Relaxed structures from a DFT study of CH3CH(CH3)O adsorbed on Mo(110)

They can include metastable forms and reference structures, such as a clean host or a free molecule. Learned potentials proposed many of the starting structures, and made any amorphous part.

A slab (C3H7Mo64O), relaxed in rev-vdW-DF2 with the first 32 atoms held:
75
Lattice="10.9074 0 0 -3.6358 10.2836 0 0 0 25" pbc="T T F"
Mo 0 0 6
Mo 2.727 0 6
Mo 5.454 0 6
Mo 8.181 0 6
Mo -0.909 2.571 6
Mo 1.818 2.571 6
Mo 4.545 2.571 6
Mo 7.272 2.571 6
Mo -1.818 5.142 6
Mo 0.909 5.142 6
Mo 3.636 5.142 6
Mo 6.363 5.142 6
Mo -2.727 7.713 6
Mo 0 7.713 6
Mo 2.727 7.713 6
Mo 5.454 7.713 6
Mo 0.909 1.285 8.226
Mo 3.636 1.285 8.226
Mo 6.363 1.285 8.226
Mo 9.089 1.285 8.226
Mo 0 3.856 8.226
Mo 2.727 3.856 8.226
Mo 5.454 3.856 8.226
Mo 8.181 3.856 8.226
Mo -0.909 6.427 8.226
Mo 1.818 6.427 8.226
Mo 4.545 6.427 8.226
Mo 7.272 6.427 8.226
Mo -1.818 8.998 8.226
Mo 0.909 8.998 8.226
Mo 3.636 8.998 8.226
Mo 6.363 8.998 8.226
Mo 1.835 2.574 10.444
Mo 7.267 2.574 10.447
Mo 5.455 7.696 10.444
Mo 0 0 10.48
Mo 2.728 0.005 10.464
Mo 5.456 0.003 10.461
Mo -0.902 2.565 10.475
Mo 4.546 2.572 10.461
Mo 0.91 5.139 10.465
Mo 3.634 5.143 10.464
Mo 6.361 5.141 10.461
Mo 9.088 5.14 10.459
Mo -0.002 7.714 10.456
Mo 2.729 7.712 10.464
Mo 8.176 7.71 10.463
Mo 4.553 10.28 10.476
Mo 0.94 1.242 12.647
Mo 3.588 1.284 12.607
Mo 6.378 1.276 12.604
Mo 9.008 1.344 12.629
Mo 2.725 3.843 12.604
Mo 8.192 3.848 12.599
Mo 0.006 3.871 12.585
Mo 5.456 3.855 12.589
Mo -0.905 6.416 12.606
Mo 1.828 6.421 12.598
Mo 4.558 6.436 12.605
Mo 7.258 6.472 12.604
Mo -1.729 8.936 12.601
Mo 0.923 8.998 12.607
Mo 3.625 8.988 12.591
Mo 6.408 8.988 12.644
O 10.323 0.41 14.032
C 10.251 0.391 15.508
H 9.59 2.456 15.621
H 7.572 8.728 15.61
H 5.612 10.271 15.73
H 0.451 2.234 15.757
H -2.216 10.117 15.757
C -0.528 1.808 16.031
C -3.217 9.741 16.028
H -0.613 1.806 17.128
H -3.278 9.671 17.124

A slab (C3H7Mo64O), relaxed in rev-vdW-DF2 with the first 32 atoms held:
75
Lattice="10.9074 0 0 -3.6358 10.2836 0 0 0 25" pbc="T T F"
Mo 0 0 6
Mo 2.727 0 6
Mo 5.454 0 6
Mo 8.181 0 6
Mo -0.909 2.571 6
Mo 1.818 2.571 6
Mo 4.545 2.571 6
Mo 7.272 2.571 6
Mo -1.818 5.142 6
Mo 0.909 5.142 6
Mo 3.636 5.142 6
Mo 6.363 5.142 6
Mo -2.727 7.713 6
Mo 0 7.713 6
Mo 2.727 7.713 6
Mo 5.454 7.713 6
Mo 0.909 1.285 8.226
Mo 3.636 1.285 8.226
Mo 6.363 1.285 8.226
Mo 9.089 1.285 8.226
Mo 0 3.856 8.226
Mo 2.727 3.856 8.226
Mo 5.454 3.856 8.226
Mo 8.181 3.856 8.226
Mo -0.909 6.427 8.226
Mo 1.818 6.427 8.226
Mo 4.545 6.427 8.226
Mo 7.272 6.427 8.226
Mo -1.818 8.998 8.226
Mo 0.909 8.998 8.226
Mo 3.636 8.998 8.226
Mo 6.363 8.998 8.226
Mo 2.744 0.002 10.445
Mo 8.175 0.004 10.447
Mo 6.367 5.125 10.445
Mo 5.456 0.002 10.46
Mo 1.819 2.568 10.465
Mo 4.543 2.572 10.464
Mo 7.271 2.568 10.46
Mo 9.996 2.569 10.459
Mo 0.907 5.143 10.456
Mo 3.638 5.142 10.465
Mo 9.085 5.138 10.462
Mo -2.726 7.712 10.482
Mo 0.002 7.718 10.463
Mo 2.728 7.716 10.459
Mo 5.462 7.709 10.477
Mo -3.63 10.277 10.477
Mo 0.913 1.3 12.585
Mo 3.634 1.27 12.602
Mo 6.365 1.284 12.589
Mo 9.101 1.276 12.602
Mo 0.005 3.846 12.607
Mo 2.736 3.85 12.598
Mo 5.468 3.863 12.602
Mo 8.167 3.902 12.607
Mo -0.821 6.365 12.601
Mo 1.829 6.426 12.607
Mo 4.532 6.418 12.585
Mo 7.326 6.414 12.646
Mo -1.788 8.951 12.646
Mo 0.861 8.995 12.607
Mo 3.648 8.99 12.602
Mo 6.274 9.06 12.634
O 7.598 8.123 14.028
C 7.65 8.082 15.506
H 6.274 6.407 15.592
H -2.15 9.946 15.602
H -2.371 7.46 15.726
H 5.504 8.01 15.778
H 6.987 10.125 15.782
C 6.396 7.412 16.027
C -3.056 9.489 16.032
H 6.457 7.31 17.12
H -2.943 9.463 17.126

A slab (C3H7Mo64O), relaxed in rev-vdW-DF2 with the first 32 atoms held:
75
Lattice="10.9074 0 0 -3.6358 10.2836 0 0 0 25" pbc="T T F"
Mo 0 0 6
Mo 2.727 0 6
Mo 5.454 0 6
Mo 8.181 0 6
Mo -0.909 2.571 6
Mo 1.818 2.571 6
Mo 4.545 2.571 6
Mo 7.272 2.571 6
Mo -1.818 5.142 6
Mo 0.909 5.142 6
Mo 3.636 5.142 6
Mo 6.363 5.142 6
Mo -2.727 7.713 6
Mo 0 7.713 6
Mo 2.727 7.713 6
Mo 5.454 7.713 6
Mo 0.909 1.285 8.226
Mo 3.636 1.285 8.226
Mo 6.363 1.285 8.226
Mo 9.089 1.285 8.226
Mo 0 3.856 8.226
Mo 2.727 3.856 8.226
Mo 5.454 3.856 8.226
Mo 8.181 3.856 8.226
Mo -0.909 6.427 8.226
Mo 1.818 6.427 8.226
Mo 4.545 6.427 8.226
Mo 7.272 6.427 8.226
Mo -1.818 8.998 8.226
Mo 0.909 8.998 8.226
Mo 3.636 8.998 8.226
Mo 6.363 8.998 8.226
Mo 0.017 0.002 10.445
Mo 5.448 0.004 10.447
Mo 3.64 5.125 10.445
Mo 2.729 0.002 10.46
Mo -0.908 2.568 10.465
Mo 1.816 2.572 10.464
Mo 4.544 2.569 10.46
Mo 7.269 2.569 10.459
Mo 0.912 5.142 10.465
Mo 6.358 5.138 10.463
Mo 9.088 5.143 10.456
Mo -2.725 7.718 10.463
Mo 0.001 7.716 10.459
Mo 2.735 7.709 10.477
Mo 5.454 7.712 10.482
Mo 4.551 10.277 10.477
Mo 0.907 1.27 12.603
Mo 3.638 1.284 12.589
Mo 6.374 1.277 12.602
Mo 9.094 1.3 12.585
Mo 0.009 3.85 12.598
Mo 8.185 3.846 12.607
Mo 2.741 3.863 12.602
Mo 5.44 3.903 12.607
Mo -0.898 6.426 12.607
Mo 1.805 6.418 12.585
Mo 4.599 6.414 12.646
Mo 7.36 6.365 12.601
Mo -1.866 8.995 12.607
Mo 0.921 8.99 12.602
Mo 6.392 8.952 12.646
Mo 3.547 9.06 12.634
O 4.873 8.125 14.028
C 4.928 8.088 15.506
H 3.606 6.37 15.596
H 5.976 9.986 15.598
H 5.833 7.494 15.727
H 2.784 7.948 15.779
H 4.202 10.11 15.782
C 3.695 7.38 16.029
C 5.086 9.501 16.03
H 3.759 7.282 17.122
H 5.203 9.479 17.124

A slab (C3H7Mo64O), relaxed in rev-vdW-DF2 with the first 32 atoms held:
75
Lattice="10.9074 0 0 -3.6358 10.2836 0 0 0 25" pbc="T T F"
Mo 0 0 6
Mo 2.727 0 6
Mo 5.454 0 6
Mo 8.181 0 6
Mo -0.909 2.571 6
Mo 1.818 2.571 6
Mo 4.545 2.571 6
Mo 7.272 2.571 6
Mo -1.818 5.142 6
Mo 0.909 5.142 6
Mo 3.636 5.142 6
Mo 6.363 5.142 6
Mo -2.727 7.713 6
Mo 0 7.713 6
Mo 2.727 7.713 6
Mo 5.454 7.713 6
Mo 0.909 1.285 8.226
Mo 3.636 1.285 8.226
Mo 6.363 1.285 8.226
Mo 9.089 1.285 8.226
Mo 0 3.856 8.226
Mo 2.727 3.856 8.226
Mo 5.454 3.856 8.226
Mo 8.181 3.856 8.226
Mo -0.909 6.427 8.226
Mo 1.818 6.427 8.226
Mo 4.545 6.427 8.226
Mo 7.272 6.427 8.226
Mo -1.818 8.998 8.226
Mo 0.909 8.998 8.226
Mo 3.636 8.998 8.226
Mo 6.363 8.998 8.226
Mo 8.179 0.017 10.444
Mo 0.892 5.139 10.444
Mo 6.368 5.139 10.447
Mo 5.458 0.003 10.464
Mo 10.905 0.001 10.464
Mo -0.907 2.57 10.464
Mo 1.817 2.574 10.465
Mo 4.547 2.573 10.459
Mo 7.273 2.572 10.461
Mo 3.628 5.148 10.475
Mo 9.088 5.141 10.461
Mo -0.001 7.707 10.464
Mo 2.727 7.713 10.48
Mo 5.446 7.717 10.476
Mo 8.178 7.71 10.46
Mo -0.907 10.282 10.456
Mo 6.376 1.241 12.604
Mo 0.899 1.292 12.598
Mo 3.632 1.297 12.606
Mo 9.077 1.277 12.605
Mo 2.721 3.842 12.586
Mo 0.002 3.87 12.605
Mo 5.442 3.865 12.599
Mo 8.178 3.858 12.589
Mo -0.861 6.429 12.607
Mo 4.627 6.37 12.63
Mo 7.257 6.438 12.604
Mo 1.788 6.47 12.648
Mo -1.832 8.999 12.607
Mo 3.59 9.009 12.643
Mo 6.374 9.009 12.591
Mo 0.821 9.061 12.601
O 3.311 7.307 14.031
C 3.382 7.339 15.508
H 4.181 5.325 15.633
H 2.296 9.217 15.594
H 4.357 7.81 15.726
H 2.401 5.427 15.767
H 1.274 7.757 15.761
C 3.349 5.921 16.039
C 2.248 8.203 16.023
H 3.433 5.935 17.136
H 2.309 8.288 17.118
